Relaxed surfaces of MnIrO4 (Cmmm)

Miller indices refer to the conventional cell with roughly a = 6.3 Å, b = 6.2 Å, c = 3.0 Å. A slab's termination, or an adsorbate's site, needn't be the most stable one. Unless it was free, the lattice is the bulk crystal's, which may come from another functional.

A (100) slab (4 Ir, 4 Mn and 16 O atoms, net moment 8.5 μB), relaxed in r2SCAN+rVV10:
24
Lattice="3.0573 0 0 0 6.2518 0 0 0 26.2161" pbc="T T F"
O 0 0 7.1
O 1.529 1.946 8.243
O 1.529 4.306 8.243
Ir 1.529 0 8.3
Mn 0 3.126 8.402
O 0 0 9.591
O 0 3.126 10.368
Mn 0 0 11.469
O 1.529 1.196 11.516
O 1.529 5.056 11.516
Ir 1.529 3.126 11.605
O 0 3.126 12.851
O 0 0 13.365
Ir 1.529 0 14.611
O 1.529 1.93 14.7
Mn 0 3.126 14.748
O 1.529 4.322 14.7
O 0 0 15.848
O 0 3.126 16.625
Mn 0 0 17.814
Ir 1.529 3.126 17.916
O 1.529 1.18 17.973
O 1.529 5.072 17.973
O 0 3.126 19.116

A (111) slab (5 Ir, 5 Mn and 20 O atoms, net moment 10.3 μB), relaxed in r2SCAN+rVV10:
30
Lattice="4.4242 0 0 0.0071 5.3778 0 0 0 25.9352" pbc="T T F"
O 0.809 0.18 7.231
O 1.303 2.811 7.212
Mn 0.09 1.689 7.994
Ir 2.061 4.353 7.955
O 3.043 0.632 8.657
O 3.568 3.306 8.702
O 1.391 4.529 9.742
O 0.802 1.868 9.777
Ir 2.224 0.784 10.448
Mn 4.38 3.462 10.45
O 3.058 2.4 11.2
O 3.633 5.065 11.204
O 1.378 0.884 12.246
O 0.805 3.614 12.2
Ir 2.209 2.525 12.968
Mn 4.424 5.214 12.968
O 3.612 1.437 13.735
O 3.039 4.166 13.689
O 1.359 2.651 14.736
O 0.792 5.364 14.731
Mn 0.037 1.589 15.486
Ir 2.193 4.267 15.487
O 3.027 0.522 16.194
O 3.615 3.183 16.158
O 0.849 1.745 17.234
O 1.374 4.419 17.278
Mn 4.327 3.362 17.941
Ir 2.357 0.698 17.98
O 3.114 2.24 18.723
O 3.608 4.871 18.705

A (310) slab (6 Ir, 6 Mn and 24 O atoms, net moment 12.8 μB), relaxed in r2SCAN+rVV10 with the first 16 atoms held:
36
Lattice="3.0573 0 0 0 9.8865 0 0 0 26.7745" pbc="T T F"
O 1.529 3.116 11.12
O 0 8.508 11.3
Mn 0 1.983 11.498
O 0 5.344 11.695
O 1.529 0.85 11.876
Ir 1.529 8.905 12.488
O 1.529 7.072 13.1
O 0 2.578 13.28
Mn 0 5.94 13.478
O 0 9.301 13.675
O 1.529 4.807 13.856
Ir 1.529 2.975 14.468
O 1.529 1.142 15.079
O 0 6.535 15.26
Mn 0 0.01 15.457
O 0 3.371 15.655
O 1.529 4.954 7.027
O 0 0.59 7.337
Mn 0 4.031 7.554
O 1.529 2.793 7.827
Ir 1.529 0.982 8.463
O 1.529 8.967 8.947
O 0 4.465 9.362
Mn 0 7.896 9.445
O 0 1.347 9.704
O 1.529 6.704 9.683
Ir 1.529 4.955 10.507
O 1.529 8.78 15.804
Ir 1.529 6.955 16.483
O 0 0.662 17.221
O 1.529 5.177 17.264
Mn 0 4.008 17.492
O 0 7.441 17.599
O 1.529 2.907 18.111
Ir 1.529 1.03 18.437
O 0 1.002 19.614

A (421) slab (9 Ir, 9 Mn and 36 O atoms, net moment 19.3 μB), relaxed in r2SCAN+rVV10 with the first 20 atoms held:
54
Lattice="5.3778 0 0 -0.1576 8.7435 0 0 0 25.6693" pbc="T T F"
O 4.564 2.123 10.873
O 1.4 6.752 10.978
Mn 1.575 8.678 11.128
O 1.907 1.86 11.278
O 4.12 6.489 11.383
Ir 2.522 5.391 11.765
O 0.925 4.293 12.146
O 3.295 0.178 12.251
Mn 3.47 2.104 12.401
O 3.645 4.03 12.551
O 0.481 8.658 12.656
Ir 4.261 7.56 13.037
O 2.663 6.462 13.419
O 5.033 2.347 13.523
Mn 5.208 4.273 13.674
O 0.006 6.199 13.824
O 2.376 2.084 13.929
Ir 0.779 0.986 14.31
O 4.401 8.632 14.691
O 1.394 4.517 14.796
O 1.807 0.471 7.105
O 2.191 4.069 7.342
Mn 1.964 2.239 7.481
O 4.183 8.677 7.633
Ir 2.457 7.74 7.976
O 3.611 2.463 8.307
O 0.938 6.66 8.284
Mn 3.455 4.385 8.582
O 3.651 6.279 8.619
O 0.701 2.145 8.859
Ir 4.482 1.017 9.211
O 5.084 4.601 9.636
O 2.706 8.733 9.585
Mn 5.259 6.518 9.745
O 2.401 4.28 10.15
O 0.035 8.417 10.052
Ir 0.774 3.235 10.495
Mn 1.559 6.42 14.95
O 1.696 8.323 14.99
O 4.161 4.207 15.235
Ir 2.548 3.168 15.62
O 0.956 2.041 15.994
O 3.159 6.66 15.952
Mn 3.198 8.559 16.193
O 3.594 1.736 16.454
O 0.558 6.446 16.527
Ir 4.292 5.344 16.87
O 2.655 4.284 17.186
Mn 5.125 2.242 17.471
O 2.031 8.44 17.631
O 5.216 3.995 17.762
Ir 0.286 7.966 17.854
O 4.409 6.669 18.315
O 5.19 0.735 18.623

A (311) slab (7 Ir, 7 Mn and 28 O atoms, net moment 14.8 μB), relaxed in r2SCAN+rVV10:
42
Lattice="5.3778 0 0 -1.8957 6.6961 0 0 0 25.318" pbc="T T F"
O 1.788 0.22 7.129
O 2.43 6.362 7.573
Ir 0.737 5.32 7.728
Mn 1.84 1.863 7.815
O -0.761 4.169 7.805
O 1.962 3.77 8.059
O 3.448 1.964 8.783
O 0.623 1.57 9.189
Mn 3.546 3.838 9.235
Ir 4.432 0.418 9.334
O 0.942 6.004 9.501
O 3.665 5.639 9.872
O -0.318 3.818 10.463
O 2.396 3.466 10.812
Ir 0.786 2.327 11.003
Mn -0.18 5.653 11.023
O 4.569 1.182 11.185
O 1.897 0.826 11.509
O 1.404 5.689 12.115
O -1.251 5.331 12.501
Mn 3.47 0.856 12.659
Ir 2.522 4.204 12.659
O 0.919 3.077 12.817
O 3.641 2.719 13.203
O 5.044 0.886 13.809
O 2.371 0.53 14.133
Mn -0.153 2.755 14.295
Ir -1.119 6.081 14.315
O 2.649 4.941 14.506
O -0.015 4.59 14.855
O 1.38 2.769 15.446
O 4.103 2.404 15.817
Ir 2.508 1.294 15.984
O 0.939 0.142 16.129
Mn 1.499 4.57 16.083
O 1.597 6.444 16.535
O 3.083 4.637 17.259
O 0.428 4.238 17.513
Mn 3.205 6.545 17.503
Ir 4.308 3.088 17.59
O 2.615 2.046 17.745
O -0.225 1.492 18.189

A (110) slab (6 Ir, 6 Mn and 24 O atoms, net moment 12.6 μB), relaxed in r2SCAN+rVV10:
36
Lattice="5.3778 0 0 1.9016 5.0304 0 0 0 27.5926" pbc="T T F"
Mn 7.102 4.907 7.558
O 3.678 0.615 7.845
O 1.876 3.223 7.845
O 1.099 0.759 8.442
O 4.657 3.218 8.599
Ir 6.309 2.53 9.346
Ir 4.597 5.007 9.346
O 2.586 1.787 10.191
O 6.261 4.327 10.17
O 5.256 1.761 10.803
O 3.505 4.293 10.803
Mn 0.011 0.008 11.59
Mn 3.636 2.513 11.56
O 3.78 0.752 12.371
O 2.04 3.27 12.371
O 1.062 0.734 12.965
O 4.7 3.248 12.957
Ir 2.699 0.004 13.796
Ir 0.958 2.523 13.796
O 2.595 1.793 14.627
O 6.237 4.31 14.636
O 5.255 1.775 15.222
O 3.519 4.288 15.222
Mn 0.021 0.015 16.033
Mn 3.646 2.519 16.003
O 3.78 0.766 16.789
O 2.053 3.264 16.789
O 1.072 0.741 17.401
O 4.675 3.231 17.422
Ir 6.339 2.551 18.246
Ir 4.628 5.028 18.246
O 6.28 4.34 18.994
O 2.558 1.768 19.15
O 5.357 1.912 19.748
O 3.683 4.335 19.748
Mn 3.835 2.65 20.035

A (210) slab (8 Ir, 8 Mn and 32 O atoms, net moment 17.2 μB), relaxed in r2SCAN+rVV10 with the first 20 atoms held:
48
Lattice="3.0573 0 0 0 13.9838 0 0 0 27.1717" pbc="T T F"
O 1.529 8.069 11.359
O 0 10.356 11.613
Ir 1.529 0.009 11.894
Mn 0 7.001 11.894
O 0 3.645 12.174
O 1.529 5.933 12.429
O 1.529 12.266 12.759
O 0 0.57 13.013
Ir 1.529 4.206 13.294
Mn 0 11.198 13.294
O 0 7.842 13.574
O 1.529 10.13 13.828
O 1.529 2.479 14.159
O 0 4.766 14.413
Mn 0 1.411 14.693
Ir 1.529 8.403 14.693
O 0 12.039 14.974
O 1.529 0.343 15.228
O 1.529 6.676 15.558
O 0 8.963 15.813
O 1.529 9.302 7.042
Mn 0 8.467 7.697
O 0 5.031 7.974
O 1.529 7.282 8.152
O 1.529 13.496 8.44
Ir 1.529 5.576 9.033
Mn 0 12.657 9.083
O 0 9.18 9.423
O 1.529 11.453 9.527
O 1.529 3.762 9.782
O 0 6.117 10.21
Mn 0 2.772 10.426
Ir 1.529 9.807 10.493
O 1.529 1.624 10.829
O 0 13.342 10.826
Mn 0 5.639 16.088
Ir 1.529 12.619 16.13
O 0 2.207 16.387
O 1.529 4.544 16.661
O 1.529 10.962 17.139
O 0 13.227 17.184
Ir 1.529 2.833 17.484
Mn 0 9.85 17.542
O 0 6.511 17.761
O 1.529 8.86 18.321
O 0 3.133 18.623
Ir 1.529 7.053 18.915
O 0 7.184 20.086

A (241) slab (9 Ir, 9 Mn and 36 O atoms, net moment 20.2 μB), relaxed in r2SCAN+rVV10 with the first 18 atoms held:
54
Lattice="5.3778 0 0 0.1693 8.7505 0 0 0 25.4294" pbc="T T F"
O 5.366 7.582 10.975
O 2.99 3.423 11.148
Ir 2.849 5.39 11.275
O 2.709 7.357 11.403
O 0.333 3.198 11.575
Mn 1.896 2.1 11.911
O 3.459 1.001 12.247
O 1.252 5.593 12.419
Ir 1.111 7.56 12.547
O 0.802 0.776 12.674
O 3.972 5.368 12.847
Mn 0.158 4.27 13.183
O 1.721 3.171 13.518
O 4.891 7.763 13.691
Ir 4.582 0.98 13.819
O 4.441 2.946 13.946
O 2.234 7.538 14.119
Mn 3.797 6.44 14.454
O 2.76 5.75 7.076
O 5.176 0.907 7.215
O 2.437 0.599 7.435
Ir 2.908 7.49 7.604
O 0.284 5.476 7.874
Mn 1.836 4.421 8.096
O 3.363 3.413 8.48
Ir 0.894 0.982 8.603
O 0.744 2.975 8.75
O 1.322 7.79 8.67
O 4.056 7.595 9.047
Mn 0.209 6.413 9.371
O 1.75 5.446 9.753
O 4.716 1.266 9.859
Ir 4.526 3.21 9.909
O 4.472 5.166 10.174
O 2.078 1.039 10.293
Mn 3.801 8.708 10.676
O 5.365 5.327 14.8
O 2.995 1.179 14.94
Ir 2.869 3.139 15.112
O 0.36 0.948 15.316
O 2.792 5.137 15.408
Mn 2.032 8.676 15.725
O 3.54 7.529 16.094
O 1.368 3.409 16.424
Ir 1.06 5.411 16.453
O 0.861 7.344 16.466
O 4.113 3.03 16.708
Mn 0.309 1.929 17.034
O 1.808 0.859 17.245
Mn 3.469 4.586 17.47
O 4.847 5.769 17.636
Ir 4.7 7.802 17.56
O 4.686 0.761 18.125
O 2.085 5.506 18.074

A (130) slab (12 Ir, 12 Mn and 48 O atoms, net moment 26 μB), relaxed in r2SCAN+rVV10:
72
Lattice="6.1147 0 0 0 9.8992 0 0 0 26.1838" pbc="T T F"
O 0 1.968 7.435
O 3.057 2.039 7.487
Mn 0 0.124 7.619
Ir 1.551 3.041 8.137
Ir 4.564 3.041 8.137
O 1.527 6.325 8.095
O 4.588 6.325 8.095
O 1.465 9.405 8.322
O 4.65 9.405 8.322
O 0 4.203 8.463
O 3.057 4.204 8.516
Mn 0 5.969 9.102
Mn 3.057 5.988 9.102
O 0 7.703 9.839
O 3.057 7.716 9.794
O 1.523 2.342 9.907
O 4.592 2.342 9.907
Ir 1.533 8.899 10.128
Ir 4.582 8.899 10.128
O 1.529 5.538 10.302
O 4.585 5.538 10.302
O 0 0.197 10.509
O 3.057 0.194 10.504
Mn 0 1.975 11.119
Mn 3.057 1.97 11.109
O 0 3.759 11.718
O 3.057 3.756 11.724
O 1.544 8.314 11.99
O 4.571 8.314 11.99
Ir 1.528 4.949 12.108
Ir 4.586 4.949 12.108
O 1.535 1.607 12.221
O 4.58 1.607 12.221
O 0 6.136 12.504
O 3.057 6.132 12.512
Mn 0 7.925 13.093
Mn 3.057 7.925 13.091
O 0 9.718 13.672
O 3.057 9.714 13.68
O 1.523 4.344 13.963
O 4.592 4.344 13.963
Ir 1.529 1.002 14.076
Ir 4.586 1.002 14.076
O 1.514 7.537 14.194
O 4.601 7.537 14.194
O 0 2.195 14.46
O 3.057 2.192 14.466
Mn 0 3.981 15.075
Mn 3.057 3.976 15.065
O 0 5.757 15.68
O 3.057 5.754 15.675
O 1.528 0.413 15.882
O 4.587 0.413 15.882
Ir 1.525 6.951 16.055
Ir 4.59 6.951 16.055
O 1.535 3.609 16.277
O 4.58 3.609 16.277
O 3.057 8.147 16.344
O 0 8.134 16.389
Mn 0 9.863 17.082
Mn 3.057 9.881 17.081
O 0 1.747 17.667
O 3.057 1.748 17.721
O 1.592 6.445 17.862
O 4.522 6.445 17.862
Ir 1.506 2.91 18.047
Ir 4.608 2.91 18.047
O 1.531 9.525 18.089
O 4.584 9.525 18.089
Mn 3.057 5.827 18.565
O 0 3.912 18.697
O 3.057 3.983 18.749

A (131) slab (7 Ir, 7 Mn and 28 O atoms, net moment 14.3 μB), relaxed in r2SCAN+rVV10:
42
Lattice="5.3778 0 0 1.9075 6.7022 0 0 0 25.2785" pbc="T T F"
O 4.495 3.37 7.04
O 1.993 2.962 7.676
Ir 4.589 5.065 7.728
Mn 3.574 1.945 7.786
O 5.048 0.894 7.86
O 2.482 0.354 7.988
O 2.86 5.252 8.531
Ir 0.899 0.414 9.206
O 5.783 4.913 9.158
Mn 1.917 3.69 9.279
O 3.519 2.692 9.511
O 0.873 2.276 9.907
O 4.759 0.406 10.503
O 3.997 6.692 10.682
Ir 4.622 2.302 11.037
Mn 5.555 5.66 10.957
O 1.766 4.536 11.068
O 4.488 4.206 11.525
O 2.995 2.304 12.152
Mn 1.896 0.855 12.639
O 5.707 1.986 12.586
Ir 2.849 4.206 12.639
O 5.37 6.427 12.692
O 2.704 6.109 13.126
O 1.211 4.206 13.753
O 3.933 3.876 14.21
Ir 6.454 6.111 14.242
Mn 5.521 2.752 14.321
O 1.701 1.721 14.596
O 4.41 1.304 14.776
O 4.826 6.136 15.371
O 2.18 5.72 15.768
Mn 3.782 4.722 16
Ir 2.892 1.296 16.073
O 5.294 3.5 16.121
O 2.839 3.161 16.747
O 1.31 1.356 17.29
O 4.121 0.816 17.418
Mn 2.124 6.468 17.492
Ir 1.11 3.348 17.55
O 3.706 5.451 17.603
O 6.581 5.042 18.239
